Relaxed structures from a DFT study of AsH3 adsorbed on TiN(111), with a full layer of O in the places of the next N, and H on one O in three

They can include metastable forms and reference structures, such as a clean host or a free molecule. Learned potentials proposed many of the starting structures, and made any amorphous part.

A slab (AsH7N36O24Ti48), relaxed in r2SCAN+rVV10 with the first 48 atoms held:
116
Lattice="10.3475 0 0 -5.1737 8.9612 0 0 0 27" pbc="T T F"
O 1.725 0 5
O 6.898 0 5
O -0.862 1.494 5
O 4.311 1.494 5
O 1.725 2.987 5
O 6.898 2.987 5
O -0.862 4.481 5
O 4.311 4.481 5
O -3.449 5.974 5
O 1.725 5.974 5
O -0.862 7.468 5
O 4.311 7.468 5
Ti 3.449 0 5.95
Ti 8.623 0 5.95
Ti 0.862 1.494 5.95
Ti 6.036 1.494 5.95
Ti -1.725 2.987 5.95
Ti 3.449 2.987 5.95
Ti 0.862 4.481 5.95
Ti 6.036 4.481 5.95
Ti -1.725 5.974 5.95
Ti 3.449 5.974 5.95
Ti -4.311 7.468 5.95
Ti 0.862 7.468 5.95
N 0 0 7.17
N 5.174 0 7.17
N 2.587 1.494 7.17
N 7.761 1.494 7.17
N 0 2.987 7.17
N 5.174 2.987 7.17
N -2.587 4.481 7.17
N 2.587 4.481 7.17
N 0 5.974 7.17
N 5.174 5.974 7.17
N -2.587 7.468 7.17
N 2.587 7.468 7.17
Ti 1.725 0 8.389
Ti 6.898 0 8.389
Ti -0.862 1.494 8.389
Ti 4.311 1.494 8.389
Ti 1.725 2.987 8.389
Ti 6.898 2.987 8.389
Ti -0.862 4.481 8.389
Ti 4.311 4.481 8.389
Ti -3.449 5.974 8.389
Ti 1.725 5.974 8.389
Ti -0.862 7.468 8.389
Ti 4.311 7.468 8.389
N 0.861 1.498 9.616
N 6.034 1.498 9.616
N -1.72 2.987 9.616
N 3.453 2.987 9.616
N 0.86 4.477 9.614
N 6.034 4.477 9.613
N -1.726 5.978 9.616
N 3.447 5.978 9.615
N -4.307 7.468 9.615
N 0.866 7.468 9.616
N -1.726 8.958 9.614
N 3.447 8.958 9.613
Ti 5.173 -0.001 10.839
Ti 2.586 1.493 10.839
Ti 7.76 1.493 10.839
Ti 2.587 4.48 10.839
Ti 7.76 4.478 10.838
Ti -0.001 5.973 10.839
Ti 5.171 5.973 10.836
Ti 5.173 8.96 10.837
Ti 0.002 2.989 10.857
Ti 5.176 2.99 10.857
Ti -2.585 7.47 10.857
Ti 2.588 7.47 10.857
N -0.857 1.502 12.069
N 4.316 1.5 12.07
N 1.712 2.987 12.07
N 6.886 2.987 12.069
N -0.856 4.47 12.071
N 4.318 4.47 12.069
N -3.444 5.98 12.065
N 1.73 5.982 12.069
N -0.876 7.469 12.071
N 4.297 7.468 12.068
N -3.441 8.952 12.068
N 1.732 8.95 12.07
Ti 6.078 1.424 13.249
Ti 3.491 5.905 13.249
Ti 0.781 7.468 13.25
Ti 5.961 7.471 13.239
Ti 3.49 0.069 13.267
Ti 8.665 0.071 13.259
Ti 0.903 1.423 13.251
Ti 3.368 2.988 13.25
Ti 8.541 2.99 13.251
Ti 0.905 4.552 13.258
Ti 6.078 4.551 13.254
Ti -1.683 5.908 13.254
O 2.585 1.492 14.273
O 7.76 1.491 14.273
O 2.587 4.479 14.273
O 7.756 4.48 14.275
O 0 5.97 14.271
O 5.176 5.973 14.274
O 0.001 8.96 14.272
O 5.173 8.955 14.273
O -0.001 2.984 14.384
O 5.172 2.984 14.384
O -2.59 7.464 14.371
O 2.585 7.464 14.385
H -0.002 2.98 15.347
H 5.165 2.968 15.346
H -2.688 7.407 15.335
H 2.569 7.458 15.347
H 5.772 5.061 17.052
As 6.123 6.527 17.148
H 4.683 6.974 17.061
H 6.111 6.514 18.667

A slab (AsH7N36O24Ti48), relaxed in r2SCAN+rVV10 with the first 48 atoms held:
116
Lattice="10.3475 0 0 -5.1737 8.9612 0 0 0 27" pbc="T T F"
O 1.725 0 5
O 6.898 0 5
O -0.862 1.494 5
O 4.311 1.494 5
O 1.725 2.987 5
O 6.898 2.987 5
O -0.862 4.481 5
O 4.311 4.481 5
O -3.449 5.974 5
O 1.725 5.974 5
O -0.862 7.468 5
O 4.311 7.468 5
Ti 3.449 0 5.95
Ti 8.623 0 5.95
Ti 0.862 1.494 5.95
Ti 6.036 1.494 5.95
Ti -1.725 2.987 5.95
Ti 3.449 2.987 5.95
Ti 0.862 4.481 5.95
Ti 6.036 4.481 5.95
Ti -1.725 5.974 5.95
Ti 3.449 5.974 5.95
Ti -4.311 7.468 5.95
Ti 0.862 7.468 5.95
N 0 0 7.17
N 5.174 0 7.17
N 2.587 1.494 7.17
N 7.761 1.494 7.17
N 0 2.987 7.17
N 5.174 2.987 7.17
N -2.587 4.481 7.17
N 2.587 4.481 7.17
N 0 5.974 7.17
N 5.174 5.974 7.17
N -2.587 7.468 7.17
N 2.587 7.468 7.17
Ti 1.725 0 8.389
Ti 6.898 0 8.389
Ti -0.862 1.494 8.389
Ti 4.311 1.494 8.389
Ti 1.725 2.987 8.389
Ti 6.898 2.987 8.389
Ti -0.862 4.481 8.389
Ti 4.311 4.481 8.389
Ti -3.449 5.974 8.389
Ti 1.725 5.974 8.389
Ti -0.862 7.468 8.389
Ti 4.311 7.468 8.389
N 0.861 1.498 9.616
N 6.034 1.497 9.616
N -1.72 2.988 9.616
N 3.454 2.987 9.616
N 0.86 4.477 9.614
N 6.034 4.477 9.613
N -1.726 5.978 9.616
N 3.448 5.978 9.615
N -4.307 7.468 9.616
N 0.866 7.468 9.616
N -1.727 8.958 9.614
N 3.447 8.958 9.613
Ti 0.001 0 10.838
Ti 2.586 1.493 10.839
Ti 7.761 1.492 10.839
Ti 2.588 4.479 10.838
Ti 7.76 4.48 10.838
Ti -0.001 5.973 10.839
Ti 5.174 5.972 10.836
Ti 0 8.96 10.839
Ti 0.001 2.99 10.857
Ti 5.175 2.989 10.857
Ti -2.587 7.47 10.857
Ti 2.587 7.47 10.857
N -0.858 1.502 12.069
N 4.316 1.502 12.069
N 1.711 2.987 12.07
N 6.885 2.987 12.07
N -0.856 4.469 12.07
N 4.318 4.468 12.068
N -3.444 5.982 12.068
N 1.727 5.983 12.067
N -0.874 7.468 12.071
N 4.3 7.469 12.066
N 1.73 8.949 12.071
N -3.442 8.951 12.069
Ti 6.077 1.424 13.25
Ti -1.684 5.904 13.25
Ti 3.485 5.908 13.24
Ti 5.956 7.469 13.246
Ti 3.489 0.072 13.257
Ti 8.661 0.069 13.26
Ti 0.901 1.422 13.251
Ti 3.367 2.989 13.251
Ti 8.541 2.989 13.251
Ti 0.905 4.552 13.259
Ti 6.075 4.553 13.256
Ti 0.783 7.469 13.26
O 2.585 1.491 14.273
O 7.76 1.492 14.271
O 2.587 4.479 14.272
O 7.757 4.479 14.273
O -0.003 5.97 14.272
O 5.17 5.974 14.275
O -0.004 8.96 14.272
O 5.171 8.955 14.274
O -0.002 2.985 14.384
O 5.172 2.984 14.385
O -2.589 7.464 14.384
O 2.586 7.464 14.371
H -0.006 2.981 15.346
H 5.172 2.968 15.347
H 2.681 7.411 15.336
H -2.58 7.456 15.347
H 5.702 7.355 16.908
As 4.338 6.753 17.147
H 4.864 5.337 17.182
H 4.439 6.914 18.654

A slab (AsH7N36O24Ti48), relaxed in r2SCAN+rVV10 with the first 48 atoms held:
116
Lattice="10.3475 0 0 -5.1737 8.9612 0 0 0 27" pbc="T T F"
O 1.725 0 5
O 6.898 0 5
O -0.862 1.494 5
O 4.311 1.494 5
O 1.725 2.987 5
O 6.898 2.987 5
O -0.862 4.481 5
O 4.311 4.481 5
O -3.449 5.974 5
O 1.725 5.974 5
O -0.862 7.468 5
O 4.311 7.468 5
Ti 3.449 0 5.95
Ti 8.623 0 5.95
Ti 0.862 1.494 5.95
Ti 6.036 1.494 5.95
Ti -1.725 2.987 5.95
Ti 3.449 2.987 5.95
Ti 0.862 4.481 5.95
Ti 6.036 4.481 5.95
Ti -1.725 5.974 5.95
Ti 3.449 5.974 5.95
Ti -4.311 7.468 5.95
Ti 0.862 7.468 5.95
N 0 0 7.17
N 5.174 0 7.17
N 2.587 1.494 7.17
N 7.761 1.494 7.17
N 0 2.987 7.17
N 5.174 2.987 7.17
N -2.587 4.481 7.17
N 2.587 4.481 7.17
N 0 5.974 7.17
N 5.174 5.974 7.17
N -2.587 7.468 7.17
N 2.587 7.468 7.17
Ti 1.725 0 8.389
Ti 6.898 0 8.389
Ti -0.862 1.494 8.389
Ti 4.311 1.494 8.389
Ti 1.725 2.987 8.389
Ti 6.898 2.987 8.389
Ti -0.862 4.481 8.389
Ti 4.311 4.481 8.389
Ti -3.449 5.974 8.389
Ti 1.725 5.974 8.389
Ti -0.862 7.468 8.389
Ti 4.311 7.468 8.389
N 0.861 1.498 9.616
N 6.034 1.498 9.616
N -1.72 2.988 9.616
N 3.453 2.988 9.616
N 0.86 4.477 9.614
N 6.034 4.477 9.614
N -1.726 5.978 9.616
N 3.448 5.978 9.616
N -4.307 7.468 9.616
N 0.867 7.468 9.615
N -1.727 8.958 9.613
N 3.447 8.958 9.614
Ti 5.174 0 10.837
Ti 2.586 1.494 10.838
Ti 7.76 1.493 10.837
Ti -2.587 4.48 10.838
Ti 2.587 4.48 10.839
Ti -0.001 5.974 10.838
Ti 5.173 5.973 10.839
Ti -5.173 8.96 10.839
Ti 0.001 2.989 10.857
Ti 5.175 2.99 10.856
Ti -2.586 7.469 10.857
Ti 2.588 7.47 10.856
N -0.858 1.502 12.069
N 4.316 1.503 12.067
N 1.712 2.987 12.07
N 6.886 2.988 12.069
N -0.856 4.47 12.07
N 4.318 4.47 12.071
N -3.445 5.983 12.069
N 1.73 5.982 12.068
N -0.875 7.467 12.067
N 4.299 7.468 12.071
N -3.444 8.95 12.069
N 1.732 8.951 12.068
Ti 3.487 0.068 13.249
Ti 6.077 1.425 13.248
Ti 0.783 7.468 13.246
Ti 8.664 0.071 13.258
Ti 0.904 1.424 13.251
Ti 3.368 2.987 13.253
Ti 8.542 2.987 13.251
Ti 0.903 4.552 13.258
Ti 6.077 4.552 13.259
Ti -1.685 5.905 13.252
Ti 3.489 5.905 13.253
Ti 5.956 7.468 13.254
O 2.587 1.489 14.272
O 7.758 1.49 14.27
O 2.584 4.478 14.272
O 7.759 4.478 14.271
O -0.001 5.973 14.273
O 5.171 5.971 14.272
O -0.001 8.959 14.269
O 5.172 8.959 14.272
O -0.002 2.984 14.384
O 5.173 2.982 14.386
O -2.589 7.465 14.381
O 2.583 7.467 14.385
H -0.009 2.977 15.347
H 5.18 2.972 15.349
H -2.563 7.482 15.346
H 2.576 7.471 15.348
H 3.467 0.256 16.598
H -0.626 7.303 16.568
As -0.483 8.635 17.278
H -1.3 8.157 18.471

A slab (AsH7N36O24Ti48), relaxed in rev-vdW-DF2 with the first 48 atoms held:
116
Lattice="10.362 0 0 -5.181 8.9737 0 0 0 27.0378" pbc="T T F"
O 1.727 0 5.007
O 6.908 0 5.007
O -0.863 1.496 5.007
O 4.317 1.496 5.007
O 1.727 2.991 5.007
O 6.908 2.991 5.007
O -0.863 4.487 5.007
O 4.317 4.487 5.007
O -3.454 5.982 5.007
O 1.727 5.982 5.007
O -0.863 7.479 5.007
O 4.317 7.479 5.007
Ti 3.454 0 5.958
Ti 8.635 0 5.958
Ti 0.863 1.496 5.958
Ti 6.045 1.496 5.958
Ti -1.727 2.991 5.958
Ti 3.454 2.991 5.958
Ti 0.863 4.487 5.958
Ti 6.045 4.487 5.958
Ti -1.727 5.982 5.958
Ti 3.454 5.982 5.958
Ti -4.317 7.479 5.958
Ti 0.863 7.479 5.958
N 0 0 7.18
N 5.181 0 7.18
N 2.591 1.496 7.18
N 7.772 1.496 7.18
N 0 2.991 7.18
N 5.181 2.991 7.18
N -2.591 4.487 7.18
N 2.591 4.487 7.18
N 0 5.982 7.18
N 5.181 5.982 7.18
N -2.591 7.479 7.18
N 2.591 7.479 7.18
Ti 1.727 0 8.401
Ti 6.908 0 8.401
Ti -0.863 1.496 8.401
Ti 4.317 1.496 8.401
Ti 1.727 2.991 8.401
Ti 6.908 2.991 8.401
Ti -0.863 4.487 8.401
Ti 4.317 4.487 8.401
Ti -3.454 5.982 8.401
Ti 1.727 5.982 8.401
Ti -0.863 7.479 8.401
Ti 4.317 7.479 8.401
N 0.861 1.5 9.629
N 6.043 1.5 9.629
N -1.723 2.992 9.629
N 3.458 2.992 9.629
N 0.861 4.484 9.627
N 6.043 4.484 9.627
N -1.728 5.987 9.629
N 3.453 5.987 9.629
N -4.313 7.479 9.629
N 0.868 7.479 9.629
N -1.729 8.97 9.627
N 3.452 8.97 9.627
Ti 0 0 10.853
Ti 2.588 1.495 10.851
Ti 7.771 1.495 10.853
Ti 0.001 2.994 10.872
Ti 5.183 2.994 10.871
Ti -2.591 4.487 10.854
Ti 2.59 4.486 10.852
Ti 0 5.983 10.854
Ti 5.18 5.983 10.854
Ti -2.589 7.481 10.872
Ti 2.592 7.48 10.872
Ti 0 8.972 10.852
N -0.858 1.504 12.083
N 4.323 1.502 12.078
N 1.713 2.992 12.082
N 6.895 2.993 12.085
N -0.857 4.476 12.085
N 4.326 4.478 12.083
N -3.45 5.99 12.085
N 1.732 5.991 12.084
N -0.875 7.478 12.084
N 4.305 7.479 12.085
N -3.448 8.963 12.083
N 1.734 8.963 12.085
Ti 3.495 0.07 13.269
Ti 8.677 0.071 13.274
Ti 0.906 1.427 13.267
Ti 6.085 1.43 13.269
Ti 3.379 2.994 13.256
Ti 8.555 2.991 13.267
Ti 0.906 4.558 13.275
Ti 6.085 4.556 13.284
Ti -1.686 5.914 13.267
Ti 3.494 5.912 13.268
Ti 0.783 7.481 13.268
Ti 5.965 7.479 13.268
O 5.177 0 14.3
O 2.594 1.494 14.3
O 7.771 1.492 14.298
O -2.59 4.485 14.298
O 2.59 4.482 14.298
O 0 5.98 14.299
O 5.179 5.981 14.299
O -5.181 8.973 14.299
O -0.001 2.989 14.41
O 5.177 2.987 14.396
O -2.592 7.477 14.409
O 2.589 7.476 14.409
H 5.084 2.922 15.372
H -0.014 2.985 15.383
H -2.599 7.467 15.382
H 2.589 7.471 15.382
H 3.485 0.351 17.031
As 3.693 1.854 17.21
H 2.195 2.144 17.267
H 3.803 1.732 18.736

A slab (AsH7N36O24Ti48), relaxed in vdW-DF2 with the first 48 atoms held:
116
Lattice="10.6041 0 0 -5.3021 9.1834 0 0 0 27.6696" pbc="T T F"
O 1.768 0 5.124
O 7.069 0 5.124
O -0.883 1.531 5.124
O 4.418 1.531 5.124
O 1.768 3.061 5.124
O 7.069 3.061 5.124
O -0.883 4.592 5.124
O 4.418 4.592 5.124
O -3.535 6.122 5.124
O 1.768 6.122 5.124
O -0.883 7.653 5.124
O 4.418 7.653 5.124
Ti 3.534 0 6.098
Ti 8.837 0 6.098
Ti 0.883 1.531 6.098
Ti 6.186 1.531 6.098
Ti -1.768 3.061 6.098
Ti 3.534 3.061 6.098
Ti 0.883 4.592 6.098
Ti 6.186 4.592 6.098
Ti -1.768 6.122 6.098
Ti 3.534 6.122 6.098
Ti -4.418 7.653 6.098
Ti 0.883 7.653 6.098
N 0 0 7.348
N 5.302 0 7.348
N 2.651 1.531 7.348
N 7.953 1.531 7.348
N 0 3.061 7.348
N 5.302 3.061 7.348
N -2.651 4.592 7.348
N 2.651 4.592 7.348
N 0 6.122 7.348
N 5.302 6.122 7.348
N -2.651 7.653 7.348
N 2.651 7.653 7.348
Ti 1.768 0 8.597
Ti 7.069 0 8.597
Ti -0.883 1.531 8.597
Ti 4.418 1.531 8.597
Ti 1.768 3.061 8.597
Ti 7.069 3.061 8.597
Ti -0.883 4.592 8.597
Ti 4.418 4.592 8.597
Ti -3.535 6.122 8.597
Ti 1.768 6.122 8.597
Ti -0.883 7.653 8.597
Ti 4.418 7.653 8.597
N -1.77 9.179 9.85
N 0.881 1.536 9.852
N 6.184 1.535 9.852
N -1.763 3.062 9.853
N 3.54 3.062 9.852
N 0.881 4.588 9.851
N 6.184 4.588 9.851
N -1.769 6.127 9.853
N 3.533 6.127 9.853
N -4.413 7.653 9.853
N 0.889 7.654 9.853
N 3.532 9.179 9.851
Ti 0 -0.001 11.098
Ti 2.649 1.53 11.094
Ti 7.952 1.53 11.098
Ti 0.001 3.064 11.131
Ti 5.304 3.064 11.131
Ti -2.652 4.591 11.099
Ti 2.65 4.591 11.096
Ti -0.001 6.122 11.099
Ti 5.301 6.122 11.1
Ti -2.649 7.656 11.131
Ti 2.653 7.655 11.132
Ti 0 9.182 11.097
N -0.88 1.538 12.365
N 4.423 1.536 12.36
N 1.755 3.062 12.364
N 7.058 3.062 12.368
N -0.878 4.583 12.367
N 4.425 4.584 12.365
N -3.531 6.128 12.367
N 1.772 6.129 12.366
N -0.894 7.652 12.365
N 4.408 7.653 12.367
N -3.53 9.174 12.364
N 1.773 9.174 12.367
Ti 3.582 0.08 13.579
Ti 8.886 0.082 13.588
Ti 0.933 1.452 13.578
Ti 6.234 1.454 13.582
Ti 3.447 3.065 13.566
Ti 8.745 3.062 13.58
Ti 0.932 4.675 13.589
Ti 6.233 4.672 13.596
Ti -1.72 6.043 13.581
Ti 3.581 6.041 13.581
Ti 0.79 7.657 13.581
Ti 6.093 7.654 13.581
O 0 0 14.608
O 5.297 0.001 14.608
O 2.653 1.529 14.604
O 7.952 1.527 14.607
O -2.651 4.59 14.608
O 2.65 4.586 14.607
O 0 6.12 14.608
O 5.3 6.12 14.608
O 0.001 3.058 14.725
O 5.298 3.058 14.715
O -2.651 7.654 14.724
O 2.65 7.651 14.723
H -0.004 3.05 15.695
H 5.237 3.018 15.687
H 2.649 7.647 15.694
H -2.653 7.657 15.695
H 3.283 0.356 17.407
As 3.562 1.853 17.613
H 2.071 2.218 17.566
H 3.548 1.714 19.148
